Relaxed structures from a DFT study of one He atom in amorphous SiO2 of low density

They can include metastable forms, forms that only their symmetry keeps from distorting, and reference structures, such as a clean host or a free molecule. Many lattices were held, and may come from another functional. Learned potentials proposed many of the starting structures, and made any amorphous part.

A cell of the film with one added He (1 He, 72 O and 36 Si atoms), relaxed in r2SCAN+rVV10:
109
Lattice="12.4494 0.5335 -0.5064 0.535 12.3085 0.1234 -0.499 0.114 12.1183" pbc="T T T"
O 7.404 6.506 -0.113
O 11.636 1.933 -0.016
Si 7.799 3.301 0.063
Si 4.289 9.171 0.087
Si 11.597 10.517 0.052
Si 10.791 3.231 0.436
O 9.223 2.827 0.69
O 11.182 6.379 0.666
Si 6.354 5.659 0.805
O 2.934 9.688 0.798
O 10.374 10.089 1.015
O 6.974 4.198 1.134
O 1.242 7.672 1.238
Si 2.066 6.276 1.279
O 5.189 8.561 1.287
O 0.454 10.14 1.508
O 11.489 3.987 1.705
Si 1.708 9.158 1.699
Si 12.001 5.536 1.808
O 1.145 5.141 1.974
O 3.441 6.598 2.084
O 6.036 6.341 2.241
Si 4.829 7.405 2.377
Si 10.305 9.874 2.615
O 8.757 9.589 3.036
O 11.28 8.667 3.066
O 2.154 9.084 3.24
O 11.72 6.117 3.286
O 10.801 11.21 3.415
O 4.64 8.124 3.802
Si 11.699 7.511 4.113
O 3.98 10.665 4.107
O 6.653 10.905 4.054
Si 3.43 9.137 4.222
Si 7.975 10.028 4.385
O 9.535 0.934 4.821
Si 5.28 11.237 4.861
Si 10.401 11.662 4.918
O 4.706 0.524 5.046
O 0.705 7.247 5.268
O 10.596 7.48 5.298
O 7.517 8.761 5.262
O 9.026 10.878 5.304
O 7.039 1.648 5.562
O 2.936 8.656 5.666
O 9.038 3.328 5.764
Si 8.627 1.765 5.858
O 11.574 11.306 5.963
Si 5.619 1.223 6.202
O 5.237 10.451 6.286
Si 1.717 7.876 6.373
O 4.849 2.497 6.822
O 7.557 5.274 6.822
Si 10.218 7.05 6.81
O 10.122 5.437 6.907
Si 7.461 8.477 6.852
Si 8.895 4.404 6.959
O 6.221 7.458 7.114
O 0.948 9.009 7.228
Si 12.495 10.802 7.176
O 2.329 6.663 7.259
O 8.866 7.795 7.277
O 8.93 1.219 7.366
He 11.844 2.963 7.463
O 6.425 12.41 7.484
O 5.199 5.002 7.686
O 7.244 9.822 7.75
Si 5.992 10.851 7.661
Si 6.448 5.991 7.751
O 11.382 7.452 7.831
O 2.932 4.031 7.914
Si 4.495 3.58 7.973
O 0.97 11.484 8.279
O 8.796 3.61 8.37
Si 2.404 5.498 8.389
O 11.608 10.279 8.445
Si 8.685 2.034 8.755
O 5.006 10.719 8.922
O 0.906 5.285 8.95
O 7.222 1.639 9.31
O 6.847 6.269 9.293
O 4.945 2.953 9.407
Si -0.09 6.41 9.511
O 3.355 5.98 9.613
O 9.83 1.737 9.823
Si 12.396 9.7 9.752
Si 1.394 11.669 9.851
O 0.682 7.759 9.97
O 2.955 12.074 9.974
Si 5.85 1.818 10.157
Si 4.48 11.548 10.211
O 4.954 0.481 10.315
O 11.63 6.368 10.292
O -0.102 0.419 10.499
O 9.083 6.582 10.607
O 1.138 10.227 10.57
Si 7.591 5.978 10.677
Si 10.943 1.108 10.794
O 7.585 4.366 10.893
O 11.363 9.546 10.99
Si 3.361 6.427 11.152
O 3.522 8.045 11.194
O 10.347 4.379 11.311
Si 10.431 5.991 11.255
O 10.844 12.026 11.424
O 4.497 10.528 11.469
O 6.333 2.228 11.657
O 1.986 5.96 11.892
O 4.541 5.674 11.975

A cell of the film with one added He (1 He, 72 O and 36 Si atoms), relaxed in r2SCAN+rVV10:
109
Lattice="12.4494 0.5335 -0.5064 0.535 12.3085 0.1234 -0.499 0.114 12.1183" pbc="T T T"
O 7.38 6.502 -0.143
O 11.614 1.93 -0.044
Si 7.775 3.297 0.036
Si 11.571 10.512 0.025
Si 4.261 9.168 0.058
Si 10.767 3.227 0.409
O 11.157 6.375 0.64
O 9.2 2.822 0.662
Si 6.33 5.656 0.776
O 2.906 9.685 0.771
O 10.347 10.082 0.986
O 6.95 4.195 1.105
O 1.217 7.667 1.212
Si 2.042 6.271 1.253
O 5.162 8.557 1.258
O 0.427 10.135 1.483
O 11.464 3.983 1.679
Si 1.682 9.153 1.672
Si 11.976 5.532 1.782
O 1.121 5.137 1.947
O 3.417 6.593 2.058
O 6.013 6.338 2.212
Si 4.804 7.402 2.349
Si 10.279 9.869 2.587
O 11.253 8.663 3.04
O 8.731 9.585 3.008
O 2.129 9.079 3.213
O 11.694 6.113 3.26
O 10.773 11.206 3.384
O 4.616 8.121 3.774
O 6.628 10.901 4.028
Si 11.674 7.507 4.087
O 3.954 10.662 4.08
Si 3.406 9.133 4.194
Si 7.95 10.023 4.357
O 9.509 0.927 4.794
Si 5.254 11.233 4.835
Si 10.376 11.656 4.889
O 4.682 0.52 5.02
O 0.679 7.244 5.242
O 7.492 8.755 5.234
O 10.571 7.474 5.273
O 9.002 10.871 5.276
O 7.015 1.644 5.537
O 2.913 8.65 5.638
O 9.017 3.32 5.739
Si 8.604 1.758 5.832
O 11.551 11.297 5.931
Si 5.595 1.218 6.176
Si 1.693 7.871 6.345
O 5.211 10.446 6.258
O 4.825 2.491 6.797
O 7.532 5.267 6.792
Si 10.193 7.044 6.785
Si 7.435 8.471 6.824
Si 8.871 4.398 6.933
O 10.098 5.431 6.884
O 6.196 7.451 7.085
Si 12.47 10.796 7.146
O 2.306 6.656 7.23
O 8.839 7.788 7.25
O 0.926 9.004 7.203
O 8.905 1.212 7.341
O 6.402 12.404 7.456
Si 5.966 10.845 7.633
O 5.175 4.996 7.66
Si 6.425 5.985 7.722
O 7.217 9.816 7.722
O 11.354 7.448 7.808
Si 4.47 3.574 7.947
O 2.908 4.025 7.888
O 0.945 11.48 8.247
O 8.77 3.604 8.343
Si 2.379 5.492 8.362
O 11.582 10.275 8.416
Si 8.659 2.028 8.729
O 0.88 5.281 8.921
O 4.98 10.715 8.895
Si 12.335 6.941 8.979
O 7.196 1.632 9.283
O 6.826 6.263 9.263
O 4.921 2.95 9.382
O 3.329 5.976 9.586
Si 12.371 9.697 9.724
O 9.802 1.733 9.799
Si 1.367 11.668 9.82
O 0.658 7.757 9.941
O 2.928 12.072 9.943
Si 5.824 1.813 10.132
Si 4.452 11.545 10.183
O 4.927 0.477 10.289
O 11.609 6.364 10.268
O -0.13 0.418 10.467
O 1.113 10.226 10.54
Si 7.569 5.973 10.648
O 9.06 6.578 10.579
Si 10.918 1.105 10.767
He 2.099 2.922 10.922
O 7.562 4.361 10.865
O 11.338 9.543 10.962
Si 3.335 6.424 11.125
Si 10.408 5.987 11.229
O 3.493 8.042 11.165
O 10.325 4.375 11.284
O 4.467 10.526 11.44
O 10.82 12.022 11.398
O 6.308 2.224 11.631
O 4.516 5.672 11.946
O 1.961 5.955 11.866

A cell of the film with one added He (1 He, 72 O and 36 Si atoms), relaxed in r2SCAN+rVV10:
109
Lattice="12.5069 0.0057 0.1266 0.0006 11.9632 -0.1631 0.1262 -0.1593 12.4645" pbc="T T T"
O 10.321 1.182 0.107
Si 12.25 10.345 0.18
O 6.252 5.513 0.266
O 3.654 3.162 0.62
Si 6.981 1.17 0.677
Si 3.831 1.562 0.716
Si 7.5 6.388 0.803
O 0.583 11.524 0.805
O 5.396 1.216 1.103
O 3.259 5.655 1.139
Si 2.493 7.075 1.131
Si 12.116 5.759 1.193
O 0.902 6.723 1.205
O 11.243 9.57 1.185
O 8.551 5.426 1.57
Si 9.774 1.117 1.651
O 2.816 0.93 1.787
O 8.155 1.341 1.779
O 10.878 6.558 1.86
O 7.051 7.543 1.863
O 12.265 4.35 1.992
Si 1.601 11.909 2.015
O 10.137 11.676 2.218
O 10.528 2.313 2.401
O 2.976 8.002 2.351
Si 10.285 10.07 2.4
O 8.798 9.42 2.464
O 2.241 10.54 2.566
Si 9.636 5.909 2.686
Si 11.283 3.579 3.033
Si 7.925 8.19 3.074
O 0.753 0.719 3.31
Si 2.414 9.145 3.346
O 10.169 4.651 3.542
O 8.959 7.044 3.613
O 11.046 9.601 3.737
O 0.983 8.616 3.859
O 12.202 3.064 4.237
O 6.942 8.588 4.287
Si 0.337 1.653 4.55
O 3.409 9.366 4.585
Si 12.165 9.079 4.762
O 11.74 0.876 5.543
O 1.605 2.004 5.482
O 11.666 7.809 5.625
O 12.519 10.331 5.747
O 9.98 10.991 5.821
Si 6.801 8.941 5.861
O 7.423 10.426 6.068
Si 3.735 9.51 6.155
Si 11.47 11.489 6.193
O 5.262 8.996 6.336
O 3.492 11.045 6.632
O 7.677 7.9 6.774
Si 8.761 10.843 6.855
Si 1.758 2.435 7.031
O 2.744 8.601 7.036
O 1.86 4.027 7.205
Si 11.722 7.266 7.151
O 12.303 5.748 7.255
O 3.046 1.605 7.564
O 10.199 7.291 7.677
O 8.585 0.287 7.767
O 11.554 11.76 7.789
O 0.467 1.997 7.918
Si 8.827 8.099 7.926
O 0.252 8.189 7.896
O 9.139 9.692 7.943
Si 3.012 0.038 8.005
Si 1.047 5.169 8.005
O 2.107 6.377 8.222
Si 1.849 7.981 8.212
O 1.52 11.679 8.416
Si 0.155 0.606 8.685
O 4.012 11.786 9.063
Si 8.393 0.466 9.348
O 0.499 4.608 9.444
O 8.306 7.62 9.364
O 7.915 1.99 9.549
O 2.297 8.631 9.642
O 7.306 11.324 9.668
O 9.701 0.175 10.212
He 9.772 4.317 10.244
O 12.145 0.936 10.316
O 5.471 1.638 10.394
O 6.621 4.097 10.375
O 6.129 6.708 10.495
Si 4.541 0.327 10.633
Si 6.816 2.519 10.596
O 1.003 6.75 10.746
Si 7.466 7.617 10.721
Si 0.703 5.18 10.943
Si 1.814 8.089 11.098
Si 6.812 10.686 11.074
O 5.233 10.98 11.129
Si 10.937 0.284 11.212
O 4.301 4.861 11.214
Si 5.852 5.269 11.186
O 7.105 9.123 11.161
O 11.46 10.786 11.465
O 3.47 0.793 11.746
O 1.865 4.343 11.718
O 0.894 9.165 11.839
O 8.287 6.935 11.95
O 7.335 2.233 12.101
O 11.954 5.185 12.101
O 2.953 7.68 12.184
O 7.461 11.523 12.304
Si 3.325 4.391 12.416

A cell of the film with one added He (1 He, 72 O and 36 Si atoms), relaxed in r2SCAN+rVV10:
109
Lattice="12.5069 0.0057 0.1266 0.0006 11.9632 -0.1631 0.1262 -0.1593 12.4645" pbc="T T T"
O 10.317 1.179 0.104
Si 12.252 10.345 0.179
O 6.251 5.512 0.264
O 3.65 3.164 0.628
Si 6.979 1.173 0.678
Si 3.831 1.564 0.72
Si 7.498 6.389 0.8
O 0.581 11.527 0.804
O 5.395 1.217 1.106
O 3.261 5.657 1.14
Si 2.493 7.076 1.131
Si 12.115 5.76 1.191
O 0.902 6.723 1.203
O 11.247 9.568 1.185
Si 9.774 1.114 1.648
O 8.552 5.428 1.564
O 2.818 0.927 1.788
O 8.156 1.341 1.779
O 10.878 6.559 1.86
O 7.048 7.542 1.861
O 12.263 4.349 1.987
Si 1.598 11.91 2.016
O 10.136 11.673 2.215
O 10.532 2.308 2.398
O 2.974 8.004 2.352
Si 10.285 10.066 2.397
O 8.798 9.416 2.459
O 2.232 10.539 2.568
Si 9.635 5.909 2.683
Si 11.282 3.577 3.028
Si 7.924 8.189 3.071
O 0.752 0.723 3.308
Si 2.41 9.144 3.348
O 10.165 4.648 3.536
O 8.956 7.041 3.611
O 11.044 9.598 3.737
O 0.981 8.612 3.864
O 12.202 3.069 4.235
O 6.942 8.59 4.283
Si 0.337 1.657 4.548
O 3.407 9.369 4.585
Si 12.162 9.079 4.763
O 11.739 0.88 5.54
O 1.604 2.008 5.481
O 11.661 7.812 5.629
O 12.515 10.334 5.744
O 9.976 10.998 5.816
Si 6.8 8.942 5.857
O 7.42 10.428 6.065
Si 3.734 9.512 6.155
Si 11.466 11.493 6.189
O 5.26 8.995 6.334
O 3.494 11.046 6.633
He 9.503 3.825 6.729
O 7.678 7.902 6.77
Si 8.758 10.846 6.851
Si 1.757 2.437 7.031
O 2.743 8.602 7.034
O 1.86 4.028 7.205
Si 11.72 7.267 7.154
O 12.303 5.75 7.256
O 3.044 1.606 7.564
O 10.197 7.291 7.683
O 8.58 0.289 7.767
O 11.549 11.764 7.785
O 0.465 1.999 7.917
Si 8.825 8.102 7.924
O 0.251 8.19 7.898
O 9.141 9.694 7.936
Si 3.01 0.039 8.005
Si 1.048 5.17 8.005
O 2.107 6.378 8.221
Si 1.849 7.982 8.212
O 1.516 11.679 8.412
Si 0.152 0.607 8.682
O 4.006 11.789 9.065
Si 8.392 0.462 9.349
O 0.501 4.609 9.445
O 8.298 7.63 9.362
O 7.922 1.989 9.557
O 2.299 8.632 9.642
O 7.301 11.323 9.665
O 9.699 0.161 10.21
O 12.14 0.935 10.313
O 5.474 1.639 10.391
O 6.622 4.098 10.371
O 6.124 6.709 10.494
Si 4.539 0.332 10.633
Si 6.817 2.52 10.596
O 1.005 6.751 10.745
Si 7.46 7.621 10.72
Si 0.703 5.182 10.943
Si 1.817 8.09 11.098
Si 6.807 10.689 11.074
O 5.229 10.985 11.131
Si 10.935 0.279 11.209
O 4.301 4.856 11.214
Si 5.85 5.268 11.184
O 7.096 9.125 11.164
O 11.461 10.783 11.464
O 3.47 0.801 11.746
O 1.864 4.346 11.721
O 0.899 9.168 11.839
O 8.283 6.938 11.947
O 7.329 2.24 12.106
O 11.952 5.188 12.099
O 2.955 7.68 12.183
O 7.459 11.528 12.3
Si 3.325 4.391 12.419

A cell of the film with one added He (1 He, 72 O and 36 Si atoms), relaxed in r2SCAN+rVV10:
109
Lattice="12.5069 0.0057 0.1266 0.0006 11.9632 -0.1631 0.1262 -0.1593 12.4645" pbc="T T T"
O 10.32 1.184 0.107
Si 12.25 10.346 0.182
O 6.25 5.512 0.264
O 3.655 3.163 0.612
Si 6.978 1.171 0.679
Si 3.83 1.563 0.716
Si 7.499 6.385 0.803
O 0.582 11.525 0.808
O 5.393 1.216 1.105
O 3.256 5.654 1.138
Si 2.49 7.074 1.13
Si 12.113 5.759 1.189
O 0.898 6.722 1.202
O 11.244 9.569 1.187
O 8.548 5.423 1.571
Si 9.772 1.117 1.65
O 2.812 0.937 1.788
O 8.154 1.343 1.78
O 10.875 6.556 1.857
O 7.049 7.54 1.863
O 12.262 4.348 1.986
Si 1.602 11.91 2.016
O 10.134 11.675 2.215
O 10.528 2.31 2.404
O 2.973 8 2.352
Si 10.283 10.068 2.399
O 8.796 9.417 2.461
O 2.25 10.541 2.561
Si 9.635 5.907 2.686
Si 11.284 3.577 3.03
Si 7.924 8.188 3.073
O 0.754 0.713 3.315
Si 2.414 9.146 3.344
O 10.171 4.649 3.542
O 8.958 7.042 3.612
O 11.041 9.602 3.739
O 0.98 8.624 3.855
O 12.208 3.065 4.232
O 6.942 8.587 4.287
Si 0.34 1.654 4.551
O 3.408 9.366 4.585
Si 12.163 9.083 4.761
O 11.74 0.882 5.545
O 1.607 2.005 5.484
O 11.668 7.813 5.625
O 12.516 10.336 5.746
O 9.978 10.998 5.819
Si 6.801 8.94 5.86
O 7.422 10.426 6.068
Si 3.735 9.51 6.155
Si 11.467 11.494 6.192
O 5.261 8.995 6.335
O 3.493 11.045 6.631
O 7.677 7.9 6.775
Si 8.76 10.845 6.854
Si 1.76 2.436 7.034
O 2.744 8.601 7.035
Si 11.723 7.267 7.15
O 1.863 4.027 7.207
O 12.305 5.749 7.251
O 3.047 1.604 7.567
O 10.2 7.29 7.677
O 8.582 0.288 7.769
He 4.956 5.147 7.843
O 11.552 11.764 7.789
O 0.469 1.998 7.92
Si 8.828 8.1 7.926
O 0.251 8.19 7.897
O 9.142 9.693 7.94
Si 3.012 0.037 8.006
Si 1.048 5.17 8.004
O 2.106 6.378 8.223
Si 1.849 7.982 8.212
O 1.518 11.678 8.414
Si 0.155 0.606 8.686
O 4.009 11.781 9.065
Si 8.393 0.466 9.35
O 0.496 4.61 9.441
O 8.309 7.624 9.365
O 7.914 1.991 9.552
O 2.297 8.632 9.643
O 7.308 11.323 9.669
O 9.702 0.175 10.212
O 12.146 0.934 10.317
O 5.47 1.635 10.393
O 6.618 4.096 10.374
O 6.131 6.709 10.493
Si 4.54 0.324 10.634
Si 6.813 2.518 10.596
O 1.001 6.751 10.745
Si 7.469 7.618 10.723
Si 0.7 5.182 10.94
Si 1.814 8.09 11.098
Si 6.813 10.686 11.076
O 5.234 10.978 11.13
Si 10.937 0.285 11.213
O 4.299 4.867 11.21
Si 5.851 5.27 11.184
O 7.108 9.123 11.165
O 11.458 10.787 11.468
O 3.469 0.789 11.747
O 1.863 4.345 11.715
O 0.894 9.168 11.839
O 8.288 6.933 11.951
O 7.33 2.235 12.103
O 11.95 5.186 12.097
O 2.951 7.68 12.184
O 7.46 11.525 12.306
Si 3.324 4.393 12.412

A cell of the film with one added He (1 He, 72 O and 36 Si atoms), relaxed in r2SCAN+rVV10:
109
Lattice="12.5069 0.0057 0.1266 0.0006 11.9632 -0.1631 0.1262 -0.1593 12.4645" pbc="T T T"
O 10.321 1.18 0.105
Si 12.258 10.342 0.181
O 6.258 5.513 0.263
O 3.662 3.165 0.625
Si 6.984 1.166 0.679
Si 3.836 1.564 0.719
Si 7.505 6.388 0.803
O 0.591 11.52 0.808
O 5.4 1.213 1.107
O 3.271 5.657 1.137
Si 2.5 7.074 1.13
Si 12.123 5.755 1.187
O 0.91 6.716 1.203
O 11.25 9.566 1.186
Si 9.778 1.113 1.649
O 8.558 5.427 1.566
O 2.82 0.933 1.788
O 8.159 1.336 1.781
O 10.886 6.555 1.856
O 7.055 7.54 1.864
O 12.268 4.343 1.984
Si 1.608 11.908 2.017
O 10.142 11.672 2.215
O 10.533 2.308 2.401
O 2.98 8.001 2.352
Si 10.29 10.066 2.399
O 8.803 9.417 2.462
O 2.255 10.542 2.569
Si 9.644 5.907 2.682
Si 11.288 3.575 3.027
Si 7.932 8.187 3.074
O 0.758 0.715 3.311
Si 2.422 9.145 3.347
O 10.176 4.648 3.537
O 8.968 7.042 3.61
O 11.05 9.6 3.738
O 0.989 8.621 3.859
O 12.21 3.065 4.232
He 1.533 5.593 4.205
O 6.95 8.584 4.288
Si 0.343 1.654 4.547
O 3.418 9.362 4.586
Si 12.17 9.081 4.763
O 11.744 0.881 5.541
O 1.61 2.006 5.48
O 11.674 7.812 5.627
O 12.522 10.336 5.746
O 9.983 10.997 5.816
Si 6.809 8.938 5.861
O 7.429 10.424 6.067
Si 3.743 9.508 6.156
Si 11.472 11.493 6.19
O 5.269 8.993 6.337
O 3.499 11.042 6.633
O 7.686 7.899 6.775
Si 8.766 10.844 6.852
Si 1.764 2.435 7.029
O 2.753 8.598 7.036
O 1.869 4.026 7.203
Si 11.73 7.266 7.152
O 12.313 5.748 7.253
O 3.051 1.603 7.561
O 10.208 7.29 7.68
O 8.587 0.285 7.768
O 11.555 11.765 7.786
O 0.473 1.999 7.917
Si 8.836 8.1 7.926
O 0.261 8.188 7.898
O 9.15 9.692 7.938
Si 3.015 0.037 8.004
Si 1.057 5.168 8.003
O 2.116 6.376 8.221
Si 1.858 7.98 8.213
O 1.521 11.679 8.412
Si 0.158 0.608 8.683
O 4.011 11.787 9.065
Si 8.398 0.46 9.35
O 0.51 4.606 9.442
O 8.315 7.628 9.366
O 7.928 1.987 9.556
O 2.306 8.631 9.642
O 7.307 11.322 9.668
O 9.705 0.159 10.212
O 12.145 0.936 10.313
O 5.479 1.638 10.39
O 6.634 4.094 10.375
O 6.137 6.704 10.489
Si 4.545 0.331 10.633
Si 6.824 2.515 10.597
O 1.012 6.749 10.743
Si 7.47 7.618 10.72
Si 0.712 5.179 10.94
Si 1.822 8.088 11.098
Si 6.812 10.685 11.074
O 5.234 10.984 11.131
Si 10.941 0.28 11.211
O 4.312 4.855 11.21
Si 5.861 5.265 11.183
O 7.099 9.121 11.16
O 11.469 10.786 11.468
O 3.475 0.8 11.746
O 1.874 4.345 11.718
O 0.9 9.163 11.838
O 8.29 6.938 11.951
O 7.337 2.23 12.104
O 11.961 5.183 12.095
O 2.96 7.68 12.184
O 7.463 11.52 12.305
Si 3.335 4.391 12.416

A cell of the film with one added He (1 He, 72 O and 36 Si atoms), relaxed in r2SCAN+rVV10:
109
Lattice="12.5069 0.0057 0.1266 0.0006 11.9632 -0.1631 0.1262 -0.1593 12.4645" pbc="T T T"
O 10.299 1.186 0.092
He 0.568 2.224 0.191
Si 12.235 10.346 0.177
O 6.243 5.522 0.253
O 3.633 3.173 0.61
Si 6.965 1.182 0.668
Si 3.817 1.573 0.703
Si 7.487 6.399 0.795
O 0.57 11.514 0.812
O 5.38 1.227 1.092
O 3.253 5.666 1.127
Si 2.48 7.082 1.116
Si 12.103 5.766 1.183
O 0.889 6.728 1.191
O 11.215 9.574 1.173
Si 9.759 1.125 1.638
O 8.537 5.437 1.561
O 2.805 0.933 1.77
O 8.14 1.349 1.771
O 10.865 6.566 1.849
O 7.033 7.55 1.857
O 12.252 4.361 1.989
Si 1.593 11.915 2.012
O 10.122 11.685 2.208
O 2.96 8.015 2.333
O 10.517 2.322 2.385
Si 10.264 10.078 2.391
O 8.776 9.432 2.46
O 2.241 10.555 2.576
Si 9.623 5.919 2.676
Si 11.267 3.587 3.023
Si 7.908 8.197 3.068
O 0.745 0.736 3.297
Si 2.403 9.15 3.339
O 10.151 4.658 3.531
O 8.946 7.054 3.603
O 11.029 9.607 3.726
O 0.968 8.625 3.845
O 12.183 3.074 4.23
O 6.925 8.59 4.283
Si 0.328 1.666 4.538
O 3.399 9.357 4.579
Si 12.149 9.083 4.749
O 11.736 0.884 5.532
O 1.595 2.022 5.468
O 11.651 7.812 5.61
O 12.5 10.334 5.736
O 9.964 11.012 5.802
Si 6.787 8.947 5.856
Si 3.721 9.513 6.149
O 7.41 10.433 6.057
Si 11.456 11.498 6.179
O 5.248 9.004 6.335
O 3.473 11.048 6.62
O 7.662 7.908 6.772
Si 8.749 10.854 6.84
Si 1.747 2.445 7.02
O 2.731 8.604 7.029
Si 11.707 7.27 7.137
O 1.851 4.035 7.199
O 12.29 5.753 7.242
O 3.033 1.61 7.55
O 10.185 7.294 7.666
O 8.568 0.295 7.758
O 11.539 11.768 7.775
O 0.454 2.005 7.904
Si 8.818 8.11 7.917
O 0.235 8.195 7.882
O 9.138 9.701 7.922
Si 2.997 0.045 7.994
Si 1.033 5.175 7.996
O 2.09 6.384 8.217
Si 1.832 7.988 8.203
O 1.505 11.689 8.408
Si 0.139 0.615 8.672
O 4 11.796 9.049
Si 8.382 0.465 9.34
O 0.481 4.614 9.434
O 8.303 7.645 9.361
O 7.918 1.993 9.552
O 2.275 8.642 9.633
O 7.288 11.327 9.654
O 9.688 0.156 10.2
O 12.123 0.947 10.301
O 5.467 1.646 10.377
O 6.62 4.105 10.36
O 6.125 6.715 10.479
Si 4.53 0.34 10.618
Si 6.811 2.527 10.587
O 0.969 6.764 10.729
Si 7.456 7.631 10.714
Si 0.685 5.192 10.93
Si 1.793 8.095 11.086
Si 6.794 10.697 11.064
O 5.216 10.994 11.12
Si 10.923 0.286 11.199
O 4.299 4.864 11.2
Si 5.848 5.275 11.172
O 7.083 9.133 11.158
O 11.459 10.796 11.457
O 3.458 0.812 11.727
O 1.86 4.371 11.7
O 0.879 9.166 11.839
O 8.275 6.95 11.945
O 7.317 2.251 12.098
O 11.94 5.184 12.093
O 2.936 7.677 12.164
O 7.446 11.539 12.289
Si 3.318 4.404 12.403

A cell of the film with one added He (1 He, 72 O and 36 Si atoms), relaxed in r2SCAN+rVV10:
109
Lattice="12.5069 0.0057 0.1266 0.0006 11.9632 -0.1631 0.1262 -0.1593 12.4645" pbc="T T T"
O 10.34 1.182 0.123
Si 12.263 10.336 0.192
O 6.265 5.503 0.279
O 3.668 3.154 0.629
Si 6.997 1.161 0.689
Si 3.846 1.553 0.729
Si 7.512 6.377 0.82
O 0.601 11.509 0.821
O 5.412 1.209 1.114
O 3.272 5.647 1.148
Si 2.505 7.066 1.141
Si 12.129 5.748 1.199
O 0.914 6.712 1.214
O 11.254 9.559 1.196
O 8.562 5.414 1.587
Si 9.789 1.11 1.665
O 2.833 0.922 1.802
O 8.171 1.336 1.791
O 10.89 6.546 1.867
O 7.063 7.532 1.881
O 12.276 4.337 1.997
Si 1.618 11.899 2.03
O 10.149 11.666 2.227
O 10.543 2.301 2.425
O 2.987 7.992 2.363
Si 10.298 10.06 2.412
O 8.811 9.409 2.479
O 2.262 10.533 2.585
Si 9.652 5.899 2.698
Si 11.301 3.57 3.045
Si 7.941 8.179 3.09
O 0.768 0.71 3.322
Si 2.43 9.135 3.361
O 10.188 4.643 3.555
O 8.978 7.035 3.626
O 11.063 9.595 3.748
O 0.999 8.609 3.875
O 12.226 3.06 4.248
O 6.96 8.575 4.305
Si 0.357 1.647 4.561
O 3.429 9.351 4.598
Si 12.18 9.073 4.776
O 1.625 1.995 5.494
O 11.758 0.873 5.555
O 11.677 7.806 5.639
O 12.534 10.326 5.76
O 9.997 10.988 5.831
Si 6.819 8.928 5.879
O 7.442 10.413 6.085
Si 3.753 9.499 6.168
Si 11.486 11.486 6.204
O 5.279 8.985 6.353
O 3.51 11.034 6.644
O 7.694 7.888 6.794
Si 8.782 10.831 6.868
Si 1.78 2.426 7.043
O 2.76 8.592 7.048
O 1.884 4.018 7.215
Si 11.738 7.254 7.162
O 12.325 5.738 7.259
O 3.066 1.594 7.576
O 10.215 7.27 7.693
O 8.604 0.274 7.782
O 11.569 11.758 7.8
O 0.489 1.991 7.931
Si 8.848 8.086 7.942
O 0.266 8.178 7.909
Si 3.029 0.028 8.018
Si 1.068 5.159 8.012
O 9.169 9.678 7.951
O 2.125 6.368 8.233
Si 1.865 7.972 8.223
O 1.536 11.67 8.427
Si 0.173 0.6 8.697
O 4.026 11.775 9.077
Si 8.409 0.457 9.362
O 8.328 7.616 9.383
O 0.517 4.598 9.451
O 7.92 1.98 9.553
O 2.31 8.623 9.654
O 7.329 11.311 9.684
O 9.718 0.18 10.228
O 12.164 0.93 10.329
He 10.01 3.911 10.312
O 5.481 1.631 10.409
O 6.637 4.087 10.388
O 6.147 6.699 10.507
Si 4.554 0.317 10.647
Si 6.828 2.509 10.606
Si 7.483 7.609 10.738
O 1.019 6.739 10.754
Si 0.718 5.17 10.95
Si 1.826 8.081 11.109
Si 6.829 10.677 11.089
O 5.25 10.973 11.142
Si 10.955 0.284 11.227
O 4.317 4.854 11.224
Si 5.867 5.26 11.198
O 7.117 9.113 11.179
O 11.473 10.785 11.482
O 1.88 4.332 11.726
O 3.483 0.78 11.761
O 0.901 9.154 11.845
O 8.301 6.927 11.969
O 7.353 2.221 12.109
O 11.968 5.175 12.107
O 2.964 7.674 12.196
O 7.477 11.513 12.32
Si 3.34 4.382 12.425
